Relaxed structures: amorphous Hf37Ta34Zr29 oxide

A learned potential made each cell by melting and quenching, and DFT then relaxed it at 0 K.

A cell of the glass, with its volume free (Hf12O67Ta10Zr9), relaxed in r2SCAN+rVV10:
98
Lattice="10.8597 0 0 0 10.8597 0 0 0 10.8597" pbc="T T T"
O 1.253 2.996 0.123
O 8.196 10.079 0.079
Zr 1.769 1.057 0.199
O 5.36 8.645 0.289
O 9.416 1.749 0.42
O 0.594 10.14 0.41
O 9.232 4.333 0.462
Zr 2.632 4.714 0.609
O 7.497 6.405 0.642
Zr 0.759 8.039 0.555
Ta 5.513 6.857 0.694
Hf 4.807 2.482 0.984
O 6.767 3.385 1.13
Hf 9.593 10.657 1.305
O 5.707 0.65 1.411
O 3.786 6.239 1.418
Hf 10.549 3.04 1.59
O 3.101 1.235 1.718
O 9.962 8.782 2.014
O 0.458 1.246 2.145
O 1.074 4.485 2.134
O 3.94 3.787 2.24
Hf 7.8 4.94 2.165
O 1.33 7.231 2.349
O 6.011 5.954 2.399
O 5.892 9.29 2.71
O 8.265 0.202 2.784
O 9.087 3.369 2.933
O 9.59 6.057 3.009
Ta 6.45 0.257 3.224
Hf 4.362 5.501 3.497
Ta 0.616 5.76 3.481
O 3.993 7.757 3.487
Zr 2.309 0.972 3.562
Zr 9.424 8.082 3.791
O 6.51 2.097 3.908
O 1.86 9.894 3.972
O 4.288 0.884 4.113
O 7.179 4.717 4.115
O 7.51 7.687 4.129
O 2.486 5.815 4.386
Ta 5.661 8.438 4.405
O 1.941 2.597 4.56
Zr 2.416 8.2 4.688
O 9.811 9.809 4.721
Hf 8.21 3.079 4.807
O 0.262 7.273 4.804
O 6.445 10.241 4.9
O 4.312 3.98 5.031
O 0.35 4.603 4.994
O 5.382 6.5 4.978
O 9.745 1.845 5.237
Hf 5.023 2.123 5.495
Zr 7.221 6.082 5.749
O 4.199 8.949 5.658
Zr 2.399 4.062 5.877
Ta 10 0.208 6.028
O 8.811 4.633 5.99
O 6.923 2.449 6.294
O 8.942 7.314 6.315
O 0.934 0.267 6.498
Hf 10.327 5.803 6.512
O 6.502 8.308 6.582
O 1.82 8.152 6.823
O 8.322 0.05 6.949
O 5.193 0.561 6.936
O 3.155 2.344 6.881
O 1.347 5.472 7.145
O 6.412 5.341 7.289
O 3.149 10.293 7.395
Ta 4.983 9.356 7.494
Hf 8.258 8.834 7.589
O 10.25 9.495 7.669
O 3.647 5.098 7.764
Ta 1.335 9.723 7.909
Hf 6.972 1.272 7.955
O 5.245 2.552 8.328
O 4.167 7.917 8.257
Ta 3.659 1.151 8.363
O 9.832 5.543 8.445
Zr 2.508 6.685 8.358
O 6.771 9.942 8.553
O 8.57 2.304 8.669
Hf 5.323 4.565 8.696
O 1.751 0.562 9.011
O 8.071 7.559 9.076
O 4.647 10.504 9.244
O 1.526 8.531 9.412
O 7.405 4.52 9.584
Ta 8.767 6.042 9.906
O 5.248 6.203 9.888
O 6.657 1.508 10.101
O 3.62 1.635 10.251
O 1.959 6.162 10.268
Ta 8.046 2.861 10.387
O 4.22 3.962 10.523
Hf 6.254 10.325 10.639
O 10.166 6.93 10.847

A cell of the glass, with its volume free (Hf11O70Ta12Zr9), relaxed in r2SCAN+rVV10:
102
Lattice="11.0031 0 0 0 11.0031 0 0 0 11.0031" pbc="T T T"
O 9.635 1.255 0.059
Ta 4.93 8.262 0.186
O 1.237 8.584 0.226
O 5.984 10.896 0.339
O 8.194 5.281 0.383
O 1.793 5.636 0.412
O 7.032 3.016 0.486
Ta 10.164 9.476 0.53
O 3.226 1.033 0.787
O 5.226 6.437 1.053
O 3.743 3.648 1.231
O 6.874 8.218 1.294
O 0.464 10.785 1.319
Zr 8.817 6.749 1.424
Hf 2.456 10.174 1.396
Ta 7.211 10.072 1.578
O 7.832 1.036 1.786
O 10.432 5.497 1.864
Hf 1.115 6.843 1.897
O 10.439 7.988 1.933
O 4.262 9.053 1.889
O 9.115 10.001 2.123
Zr 10.008 1.168 2.245
Ta 7.09 2.806 2.323
Ta 3.554 2.204 2.421
O 0.482 2.509 2.495
O 1.89 8.634 2.667
O 5.378 1.945 2.811
O 6.503 4.475 2.799
O 8.935 2.99 2.965
Hf 5.731 6.247 3.027
O 2.573 0.402 3.134
O 3.601 6.466 3.11
O 7.859 6.722 3.221
Zr 10.802 4.148 3.379
O 6.652 10.363 3.398
O 1.289 5.658 3.555
O 3.029 3.342 3.799
O 10.49 0.297 4.002
Zr 3.481 8.37 3.954
O 5.661 7.864 4.305
Zr 1.222 10.739 4.603
Hf 2.885 5.164 4.801
O 5.034 5.342 4.81
O 9.781 5.254 4.82
O 4.324 10.023 4.887
Hf 8.718 6.99 5.035
O 1.752 8.831 5.042
Ta 6.13 9.663 5.041
O 8.348 9.037 5.207
O 0.836 3.603 5.358
O 3.482 7.148 5.72
O 8.58 1.076 5.781
O 1.845 0.933 6.019
O 7.262 6.296 6.016
Ta 5.378 6.615 6.269
O 10.914 9.8 6.341
O 3.444 3.823 6.387
O 1.514 5.83 6.417
Ta 9.163 10.359 6.478
O 6.736 10.724 6.461
O 10.146 7.031 6.597
Ta 2.005 2.636 6.707
Hf 10.673 4.867 6.673
Hf 1.348 7.819 6.722
O 9.104 3.599 6.845
O 5.835 8.467 6.843
Ta 8.099 2.154 7.327
O 6.4 2.996 7.308
O 4.946 5.569 7.647
O 9.726 0.845 7.909
O 0.685 3.221 7.944
O 2.62 8.859 7.877
O 8.494 9.161 7.904
O 3.211 2.068 8.168
Hf 4.662 3.574 8.243
Ta 6.384 9.803 8.259
O 4.755 10.595 8.435
Zr 9.418 7.355 8.649
O 0.492 7.93 8.629
O 7.29 0.48 8.69
O 10.563 5.451 8.71
O 7.949 6.072 8.708
O 1.802 0.262 9.328
O 8.358 2.752 9.266
O 2.967 4.457 9.325
Ta 1.668 9.299 9.437
Zr 10.928 1.229 9.506
O 5.326 2.13 9.656
O 6.098 8.555 9.7
Zr 3.888 0.817 9.78
Zr 1.013 4.53 9.807
Hf 7.452 4.512 9.803
O 10.774 10.092 9.754
O 5.489 4.677 9.885
O 3.674 7.211 10.324
Hf 7.577 1.2 10.548
O 0.669 2.811 10.525
O 3.44 9.724 10.551
O 9.454 7.782 10.662
O 8.338 10.142 10.873
Hf 3.876 5.244 10.996

A cell of the glass, with its volume free (Hf12O67Ta10Zr9), relaxed in r2SCAN+rVV10:
98
Lattice="10.7231 0 0 0 10.7231 0 0 0 10.7231" pbc="T T T"
O 1.248 0.768 0.02
O 0.051 3.237 0.103
O 1.422 5.917 0.137
O 4.084 7.602 0.24
O 5.952 9.498 0.274
O 2.586 3.126 0.364
O 10.379 8.231 0.488
O 8.037 2.935 0.869
O 5.332 3.117 1.284
O 9.491 5.909 1.276
O 2.093 9.153 1.318
O 8.282 9.627 1.282
Zr 2.6 7.025 1.431
Zr 0.954 2.13 1.571
O 9.879 1.156 1.918
O 3.008 1.253 1.924
Ta 3.715 3.624 1.943
O 3.802 5.46 1.981
Hf 9.14 7.884 2.098
Ta 6.495 9.605 2.086
O 1.458 4.034 2.489
O 0.739 7.006 2.462
O 4.62 9.251 2.499
Ta 3.041 10.257 2.639
Hf 8.114 2.248 2.7
O 6.532 0.685 2.768
Ta 10.541 5.173 2.865
O 7.196 8.053 2.911
O 9.482 3.698 3.195
O 10.072 9.001 3.529
O 2.941 7.469 3.562
O 0.972 1.862 3.691
O 3.708 3.082 3.76
O 9.361 6.564 3.802
O 1.605 9.889 3.844
Zr 10.454 0.296 3.909
O 6.728 3.138 3.85
O 8.683 1.068 4.325
Zr 0.91 7.819 4.325
O 3.898 0.249 4.368
Hf 5.407 1.625 4.471
O 0.93 5.4 4.502
O 5.659 5.761 4.616
Hf 1.852 3.498 4.833
Ta 4.385 7.091 4.763
O 5.053 8.718 5.252
Hf 6.626 4.185 5.627
Hf 8.657 7.215 5.626
O 6.441 0.406 5.726
O 8.213 9.17 5.678
O 2.279 1.637 5.919
O 10.488 0.394 6.026
O 5.279 2.783 5.987
O 8.448 5.164 5.96
O 2.014 8.799 6.033
O 10.596 7.39 6.1
Zr 3.137 10.412 6.23
O 0.301 3.33 6.318
O 3.092 4.195 6.257
O 3.401 6.693 6.266
Hf 8.406 0.804 6.377
O 7.971 2.754 6.447
Zr 6.415 9.265 6.781
O 6.973 7.259 6.851
Ta 0.821 1.638 7.21
O 5.86 4.947 7.445
Hf 9.225 4.033 7.509
Ta 3.93 5.192 7.621
Zr 1.439 7.537 7.571
O 4.451 9.853 7.609
O 7.774 10.397 7.922
O 1.984 0.273 8.04
O 9.803 1.829 8.093
O 1.974 5.73 8.159
O 8.483 5.832 8.407
O 4.648 6.903 8.495
O 1.666 2.709 8.631
Ta 6.694 6.531 8.805
O 10.641 7.942 8.779
O 6.267 8.607 8.84
O 10.581 4.855 8.914
O 8.156 3.298 9.1
O 2.396 8.525 9.086
O 3.55 4.397 9.278
O 4.919 2.105 9.377
Ta 4.384 8.788 9.565
Zr 3.114 1.465 9.67
Ta 1.583 4.402 9.697
Hf 7.767 9.793 9.908
O 9.728 10.521 9.854
O 6.316 5.156 10.018
Hf 9.77 6.528 9.983
O 7.987 7.521 10.128
O 7.401 1.014 10.237
Hf 9.267 1.866 10.159
Hf 6.449 3.101 10.231
Zr 0.798 9.544 10.227
O 3.699 10.4 10.245

A cell of the glass, with its volume free (Hf12O67Ta10Zr9), relaxed in r2SCAN+rVV10:
98
Lattice="10.8593 0 0 0 10.8593 0 0 0 10.8593" pbc="T T T"
O 4.749 1.347 0.057
Ta 6.598 6.294 0.135
O 9.967 9.427 0.319
O 9.482 1.208 0.498
O 10.03 4.086 0.614
Ta 2.946 1.027 0.695
O 2.645 2.888 0.657
O 2.656 5.723 0.682
Ta 3.252 8.233 0.866
Ta 10.173 7.64 1.015
O 8.208 7.211 1.144
O 3.611 9.994 1.054
Hf 4.08 4.139 1.213
O 4.961 7.507 1.246
O 1.275 7.882 1.208
Zr 6.855 1.54 1.379
O 1.199 0.238 1.708
O 5.667 3.188 1.949
Hf 9.899 10.718 1.937
O 6.463 5.732 2.167
O 10.578 6.106 2.218
O 8.189 2.786 2.451
Ta 10.009 3.85 2.459
Hf 1.752 6.139 2.522
O 7.948 10.826 2.514
O 3.189 1.339 2.694
O 1.207 4.129 2.838
O 9.616 8.553 2.842
O 10.619 2 2.861
O 3.781 5.179 2.921
O 3.066 7.82 2.923
O 5.692 0.812 2.998
Zr 4.98 6.857 3.246
Zr 8.121 6.953 3.234
O 8.655 5.017 3.259
O 6.549 8.345 3.385
Ta 1.347 0.989 3.494
Zr 6.832 3.981 3.517
Ta 6.655 10.237 3.95
O 10.75 10.591 3.914
Hf 4.262 1.179 4.491
O 1.618 6.01 4.539
O 5.352 3.013 4.64
O 6.405 5.829 4.644
O 4.806 9.981 4.613
O 2.244 2.373 4.693
O 10.413 3.909 4.679
O 2.447 10.774 4.679
Ta 1.468 4.198 4.879
Hf 10.108 8.91 4.988
O 8.136 9.736 5.05
O 8.955 7.144 5.132
O 4.155 7.152 5.098
Zr 2.963 8.813 5.094
O 1.082 8.397 5.281
O 7.867 3.487 5.411
O 6.621 0.747 5.464
O 3.171 4.358 6.032
Hf 4.729 5.661 6.329
Hf 6.318 2.648 6.434
O 9.247 1.384 6.479
Hf 9.675 3.265 6.477
O 4.384 1.768 6.658
O 0.86 3.539 6.71
Zr 7.841 6.297 6.697
O 6.066 7.247 6.94
O 9.787 9.495 6.874
Hf 8.063 10.723 6.88
O 6.174 4.534 7.141
O 3.282 9.087 7.083
Zr 2.679 2.732 7.318
O 1.857 0.807 7.393
O 9.16 4.95 7.529
O 3.862 6.419 7.931
O 8.566 7.541 7.998
O 6.401 9.88 7.952
O 7.069 1.586 8.095
Zr 4.983 8.292 8.323
Ta 2.305 10.222 8.427
O 0.904 9.036 8.72
O 9.748 2.896 8.852
O 3.239 3.735 8.869
Zr 9.787 8.846 8.877
O 8.962 10.734 8.854
O 0.907 5.335 9.128
O 4.158 10.164 9.136
Hf 5.784 0.486 9.304
Hf 9.851 4.912 9.533
Hf 2.786 5.619 9.467
Ta 8.68 1.603 9.735
O 6.177 7.667 9.811
O 3.254 7.799 9.884
O 2.015 0.471 10.016
O 7.884 5.387 10.052
O 10.091 7.003 10.118
O 7.31 2.616 10.512
O 5.062 5.145 10.637
O 7.083 0.107 10.671

A cell of the glass, with its volume free (Hf11O70Ta12Zr9), relaxed in r2SCAN+rVV10:
102
Lattice="10.8997 0 0 0 10.8997 0 0 0 10.8997" pbc="T T T"
O 1.37 6.269 0.009
O 10.807 2.846 0.121
Ta 3.382 6.787 0.093
O 10.06 9.91 0.23
O 8.282 6.449 0.263
O 5.326 6.483 0.26
Hf 5.753 10.314 0.292
O 5.582 3.612 0.427
Ta 6.746 5.272 0.478
O 2.402 2.699 0.649
Ta 8.989 8.205 0.617
Hf 1.058 9.814 0.968
Ta 4.121 2.505 1.267
O 7.095 0.522 1.401
O 10.842 7.971 1.418
O 9.539 1.056 1.513
O 4.888 8.994 1.463
O 0.834 4.425 1.704
O 2.928 6.886 1.983
O 1.07 0.64 2.052
Hf 0.098 2.431 2.181
O 8.056 8.268 2.233
O 3.986 0.928 2.288
O 7.125 5.046 2.29
Hf 0.858 6.279 2.377
O 9.086 3.217 2.647
O 4.039 3.843 2.598
O 2.251 9.468 2.637
Ta 8.145 1.33 2.792
O 9.971 6.068 3.145
Zr 3.934 8.413 3.06
O 6.47 2.089 3.494
Zr 2.456 0.558 3.615
O 1.657 2.501 3.667
Hf 8.563 4.865 3.734
O 8.18 10.673 3.883
O 1.683 5.358 4.027
O 5.801 9.125 4.015
Hf 7.839 8.497 4.141
O 9.92 1.527 4.186
O 4.351 6.743 4.207
Hf 3.078 3.802 4.341
O 9.831 8.873 4.265
O 7.552 6.492 4.659
O 3.424 9.873 4.81
O 4.002 1.912 4.908
O 0.927 10.7 4.884
Ta 9.883 10.546 5.125
O 7.795 3.422 5.189
O 5.118 4.108 5.165
Ta 5.925 2.371 5.28
O 10.247 4.48 5.282
Zr 5.667 6.049 5.389
O 1.484 7.572 5.467
O 6.134 0.385 5.609
Ta 5.104 9.666 5.752
Hf 0.935 5.747 5.928
Ta 9.648 2.8 6.025
O 8.122 9.379 6.145
O 2.664 4.508 6.226
O 5.866 7.949 6.156
O 8.795 0.946 6.328
Zr 1.693 9.327 6.301
O 0.334 2.102 6.743
O 10.557 9.69 6.784
O 3.732 8.929 7.133
O 10.211 6.936 7.209
O 6.528 2.101 7.287
Ta 7.316 0.262 7.44
O 5.028 5.908 7.353
O 2.232 0.101 7.647
O 9.036 3.488 7.635
O 5.904 9.899 7.576
Ta 9.018 8.407 7.704
O 1.515 5.72 7.908
Hf 3.436 4.882 8.133
O 7.417 7.558 8.19
Zr 5.404 7.847 8.2
O 1.398 8.501 8.306
O 4.533 3.333 8.54
O 8.642 10.167 8.52
Zr 1.004 1.411 8.592
O 1.734 3.237 8.993
Hf 0.426 6.886 9.068
O 3.62 7.054 9.083
Zr 2.861 9.616 9.113
O 9.939 1.432 9.161
O 6.848 0.653 9.331
Hf 6.068 2.601 9.519
O 9.701 7.975 9.522
Zr 9.258 3.469 9.604
O 7.277 4.46 9.663
O 4.827 9.294 9.687
O 10.584 5.021 9.755
O 1.631 0.026 10.177
O 3.226 4.913 10.379
Zr 8.691 0.409 10.509
O 4.863 1.27 10.696
O 7.989 2.374 10.667
Ta 1.308 4.202 10.665
O 7.572 9.384 10.801
O 2.418 8.565 10.877

A cell of the glass, with its volume free (Hf12O69Ta10Zr10), relaxed in r2SCAN+rVV10:
101
Lattice="10.7421 0 0 0 10.7421 0 0 0 10.7421" pbc="T T T"
O 4.998 4.323 0.124
O 7.857 4.302 0.061
O 10.198 5.75 0.148
Hf 9.479 9.56 0.087
Ta 9.548 3.541 0.55
Hf 1.601 5.404 0.473
Zr 4.724 2.388 0.57
O 7.95 0.003 0.701
O 3.304 6.545 0.671
O 5.411 9.292 0.735
O 0.171 0.097 0.825
O 2.731 1.881 0.909
O 0.779 3.456 0.892
O 5.985 6.553 0.898
O 8.449 7.99 1.129
O 0.075 8.483 1.565
O 5.713 1.003 1.685
O 8.975 2.212 1.681
O 2.901 9.803 1.764
Zr 4.524 5.4 2.032
O 2.699 4.445 2.078
Hf 9.877 6.709 2.17
Ta 1.128 9.969 2.212
O 9.426 4.618 2.269
O 1.075 6.181 2.293
Hf 6.827 7.861 2.409
O 5.068 3.501 2.477
Hf 7.583 0.852 2.582
Hf 2.115 2.483 2.816
O 4.723 7.909 2.775
Zr 4.652 10.222 2.76
O 6.844 9.739 2.991
O 0.94 0.896 3.265
O 3.716 1.315 3.323
O 8.238 6.717 3.308
O 7.185 2.655 3.58
Zr 9.238 3.236 3.735
O 9.146 1.032 3.936
O 0.596 3.556 3.885
Zr 1.908 5.343 4.028
O 4.121 5.708 3.971
O 0.887 9.33 4.083
Hf 5.183 2.564 4.335
O 10.536 6.541 4.427
O 3.046 3.426 4.452
O 6.369 7.376 4.531
O 5.774 0.622 4.598
O 3.918 9.532 4.556
O 2.44 7.273 4.678
Ta 4.443 7.585 4.794
Hf 10.492 0.063 5.036
O 8.766 4.392 5.314
Zr 8.425 7.043 5.342
O 9.464 8.873 5.257
Hf 0.753 7.886 5.632
O 0.686 1.519 6.163
O 4.04 1.783 6.182
O 6.256 3.135 6.169
O 1.809 5.04 6.186
Ta 4.788 10.609 6.157
Zr 2.251 2.987 6.345
O 5.188 8.745 6.371
O 4.471 6.458 6.529
O 9.228 0.364 6.645
O 7.206 5.917 6.642
O 7.598 8.364 6.833
O 0.488 9.61 6.835
Ta 7.788 4.082 6.935
O 9.984 7.149 7.071
O 3.191 10.352 7.152
O 2.092 7.679 7.298
O 3.712 3.885 7.512
O 8.763 2.578 7.586
Hf 6.041 7.371 7.634
Hf 9.193 9.297 7.567
O 5.837 0.457 7.657
Zr 2.956 5.786 7.774
Ta 10.318 1.537 7.953
Hf 5.151 2.454 8.012
O 1.087 3.001 8.079
O 9.16 4.922 8.254
Zr 1.913 9.55 8.305
O 6.38 4.116 8.495
Ta 10.097 6.374 8.899
O 9.823 0.049 9.018
O 1.414 0.729 9.006
O 5.352 8.816 9.05
O 1.189 6.043 9.07
O 4.713 6.417 9.16
O 7.405 6.696 9.19
O 7.908 9.424 9.246
O 10.23 8.298 9.324
O 3.666 2.001 9.376
O 10.235 2.5 9.817
O 6.079 1.763 9.863
Ta 1.758 2.434 9.95
O 2.52 4.178 9.896
Zr 6.441 10.451 9.948
Ta 6.486 5.307 10.045
O 2.785 8.715 9.965
Ta 4.365 7.952 10.507
